Relaxed structures: SrMoF6

In SrMoF6, every Sr atom was replaced by Cu or Pb. Each began in the structure of SrMoF6, and the atoms and the lattice relaxed within its symmetry.

CuMoF6 (R-3), spin-polarized, unstable to distortion according to a learned potential, relaxed in r2SCAN (VASP):
{"group": "R-3", "cell": {"a": 4.979, "c": 14.161}, "sites": [["Cu", "3a", 0, 0, 0], ["F", "18f", 0.0133, 0.6527, 0.2476], ["Mo", "3b", 0, 0, 0.5]]}

CuMoF6 (R-3), spin-polarized, unstable to distortion according to a learned potential, relaxed in GAM (VASP):
{"group": "R-3", "cell": {"a": 5.261, "c": 14.372}, "sites": [["Cu", "3a", 0, 0, 0], ["F", "18f", 0.0218, 0.3852, 0.2456], ["Mo", "3b", 0, 0, 0.5]]}

PbMoF6 (R-3), spin-polarized, relaxed in PBEsol (VASP) (doubtful: two programs disagree under PBEsol):
{"group": "R-3", "cell": {"a": 5.597, "c": 15.565}, "sites": [["F", "18f", 0.0115, 0.2886, 0.574], ["Mo", "3b", 0, 0, 0.5], ["Pb", "3a", 0, 0, 0]]}

PbMoF6 (R-3), spin-polarized, relaxed in GAM (VASP):
{"group": "R-3", "cell": {"a": 5.715, "c": 15.933}, "sites": [["F", "18f", 0.0172, 0.7314, 0.5745], ["Mo", "3b", 0, 0, 0.5], ["Pb", "3a", 0, 0, 0]]}
